Relaxed structures from a DFT study of Mn substituting for Al at the metastable form of the coincidence interface of RuAl(110) with O-terminated α-quartz SiO2(0001)

They can include metastable forms and reference structures, such as a clean host or a free molecule. Learned potentials proposed many of the starting structures, and made any amorphous part.

A slab (Al65MnO72Ru66Si30, net moment 5.2 μB), relaxed in r2SCAN with the first 38 atoms held:
234
Lattice="0 8.4365 0 -14.9137 0 0 0 0 36.83" pbc="T T F"
Si -7.109 1.477 15.143
Si -12.149 1.539 15.18
Si -4.589 5.694 15.153
Si -9.642 5.775 15.157
Si -14.53 5.957 15.245
Si -2.191 1.655 15.305
O -5.841 2.028 15.995
O -3.254 6.054 16.011
O -13.243 0.809 16.136
O -10.845 1.827 16.102
O -10.687 4.999 16.139
O -5.65 5.104 16.231
O -13.221 6.101 16.18
O -8.434 6.204 16.172
O -8.008 0.705 16.287
O -0.905 1.721 16.315
O -3.345 1.263 16.419
O -0.666 5.483 16.441
Al -2.251 5.518 17.443
Al -5.066 1.272 17.483
Al -14.29 1.354 17.501
Ru -9.938 3.483 17.603
Ru -6.444 3.463 17.618
Al -10.987 1.09 17.748
Al -8.128 5.328 17.744
Al -11.145 5.762 17.732
Ru -9.379 7.643 17.661
Ru -12.75 7.711 17.687
Ru -3.587 7.673 17.713
Al -8.199 1.656 17.82
Ru -0.695 3.489 17.815
Al -14.022 5.457 17.786
Ru -6.732 7.784 17.778
Al -2.129 1.328 17.915
Ru -3.637 3.45 17.902
Al -5.231 5.747 17.865
Ru -0.716 7.587 17.907
Ru -12.616 3.34 17.99
O -3.822 2.892 6.539
O -10.695 7.762 6.499
O -8.732 2.83 6.588
O -1.263 7.032 6.573
O -6.33 7.068 6.593
O -13.5 3.03 6.667
O -4.758 2.113 7.599
O -12.023 5.124 7.561
O -2.283 6.343 7.617
O -9.63 2.009 7.651
O -7.225 6.28 7.683
O -12.546 6.459 7.765
Si -13.149 3.914 7.93
Si -11.301 7.563 7.981
Si -8.738 3.276 8.141
Si -3.821 3.35 8.089
Si -6.302 7.539 8.138
Si -1.307 7.548 8.105
O -1.892 0.548 8.483
O -12.092 0.378 8.632
O -4.468 4.713 8.588
O -6.962 0.453 8.654
O -9.456 4.585 8.674
O -14.401 4.665 8.665
O -12.457 2.997 9.1
O -7.487 2.982 9.124
O -2.607 3.001 9.09
O -10.189 7.081 9.075
O -5.051 7.221 9.112
O -0.147 7.215 9.167
Si -12.057 1.571 9.706
Si -2.03 1.615 9.683
Si -4.547 5.823 9.748
Si -6.998 1.593 9.787
Si -14.495 5.815 9.77
Si -9.589 5.758 9.76
O -10.56 1.695 10.328
O -0.614 1.91 10.382
O -8.134 6.03 10.435
O -5.544 1.827 10.461
O -13.072 6.062 10.488
O -3.117 6.085 10.458
O -3.047 1.03 10.809
O -8.038 1.14 10.942
O -13.062 1.203 10.947
O -5.604 5.308 10.861
O -0.61 5.371 10.947
O -10.581 5.28 10.956
Si -9.539 1.323 11.506
Si -4.471 1.254 11.524
Si -7.06 5.505 11.523
Si -14.528 1.446 11.556
Si -12.03 5.562 11.597
Si -2.06 5.598 11.58
O -4.973 8.287 12.148
O -7.488 4.095 12.197
O -2.527 4.18 12.2
O -9.949 8.375 12.235
O -0.192 0.1 12.255
O -12.524 4.218 12.346
O -9.568 2.526 12.597
O -4.3 2.311 12.748
O -14.515 2.57 12.732
O -6.953 6.622 12.694
O -11.963 6.725 12.719
O -2 6.704 12.778
Si -8.537 3.542 13.298
Si -3.448 3.535 13.341
Si -5.948 7.715 13.303
Si -10.984 7.83 13.34
Si -13.544 3.64 13.443
Si -1.097 7.883 13.409
O -6.798 0.495 13.923
O -11.863 0.619 13.9
O -4.43 4.652 13.942
O -9.295 4.821 13.919
O -14.431 4.823 14.111
O -2.047 0.528 14.164
O -7.825 2.781 14.526
O -5.09 7.087 14.512
O -2.517 3.05 14.593
O -10.2 7.173 14.587
O -0.129 7.316 14.581
O -12.749 2.947 14.667
Ru -6.612 1.345 19.706
Ru -12.63 1.457 19.653
Ru -3.616 5.537 19.72
Ru -9.619 5.59 19.741
Ru -0.626 1.334 19.805
Ru -9.634 1.36 19.78
Ru -3.715 1.394 19.789
Al -8.133 3.476 19.765
Ru -12.594 5.537 19.766
Ru -6.674 5.599 19.783
Ru -0.726 5.641 19.752
Al -11.117 7.683 19.752
Al -5.125 7.683 19.806
Al -2.12 3.45 19.904
Al -14.216 3.523 19.94
Al -10.999 3.501 19.916
Al -5.223 3.5 19.858
Al -14.035 7.692 19.857
Al -8.156 7.697 19.859
Al -2.239 7.737 19.883
Al -8.108 1.346 21.875
Al -14.083 1.365 21.928
Al -11.139 1.38 21.885
Al -5.172 1.374 21.916
Al -2.176 1.358 21.905
Ru -12.61 3.482 21.937
Ru -9.584 3.465 21.941
Ru -6.667 3.482 21.917
Ru -3.666 3.469 21.935
Al -14.116 5.592 21.904
Al -11.098 5.574 21.9
Al -8.154 5.606 21.902
Al -5.13 5.576 21.877
Al -2.184 5.59 21.927
Ru -12.589 7.691 21.891
Ru -9.649 7.702 21.901
Ru -6.628 7.687 21.913
Ru -3.677 7.694 21.93
Ru -0.678 7.693 21.924
Ru -0.696 3.474 21.989
Ru -12.608 1.358 24.022
Ru -9.629 1.373 24.001
Ru -6.641 1.372 24.018
Ru -3.656 1.362 24.031
Ru -0.693 1.374 24.034
Al -11.12 3.478 24.037
Al -5.145 3.468 24.037
Ru -12.614 5.59 24.011
Ru -9.622 5.577 24.024
Ru -6.63 5.572 24.008
Ru -3.67 5.588 24.034
Ru -0.689 5.576 24.033
Al -14.115 7.693 24.01
Al -11.128 7.69 24.01
Al -8.139 7.691 23.991
Al -5.147 7.695 24.027
Al -2.163 7.689 24.042
Al -14.084 3.473 24.07
Al -8.123 3.475 24.062
Al -2.198 3.476 24.084
Al -14.113 1.372 26.114
Al -11.124 1.382 26.089
Al -8.125 1.351 26.065
Al -5.146 1.366 26.128
Al -14.106 5.579 26.103
Al -11.131 5.569 26.085
Al -8.09 5.593 26.095
Al -5.169 5.575 26.135
Ru -9.677 7.688 26.123
Ru -6.631 7.691 26.101
Ru -3.656 7.697 26.139
Al -2.18 1.368 26.173
Ru -12.585 3.475 26.181
Ru -9.563 3.482 26.212
Ru -6.662 3.465 26.201
Ru -3.69 3.469 26.178
Ru -0.686 3.474 26.172
Al -2.191 5.58 26.169
Ru -12.616 7.696 26.153
Ru -0.67 7.693 26.157
Al -8.169 7.725 28.046
Ru -9.653 1.327 28.187
Ru -6.669 1.354 28.236
Al -14.101 3.476 28.208
Al -2.162 3.481 28.199
Ru -9.659 5.643 28.19
Al -14.062 7.697 28.233
Al -5.126 7.653 28.179
Al -2.205 7.684 28.187
Ru -12.584 1.386 28.282
Al -10.982 3.481 28.281
Al -5.224 3.492 28.302
Ru -12.571 5.574 28.263
Ru -6.681 5.635 28.336
Ru -3.709 5.553 28.308
Ru -0.631 5.612 28.32
Mn -11.216 7.702 28.253
Ru -0.648 1.336 28.35
Ru -3.716 1.386 28.381
Ru -8.072 3.49 28.43
Al -2.188 5.572 30.137
Al -5.275 0.925 30.239
Al -2.162 1.37 30.177
Al -8.213 1.55 30.23
Ru -6.997 7.553 30.155
Ru -9.522 7.706 30.234
Ru -11.008 1.342 30.278
Al -14.04 1.707 30.293
Ru -12.374 3.495 30.312
Al -8.35 5.247 30.296
Al -14.041 5.276 30.266
Ru -11.021 5.674 30.275
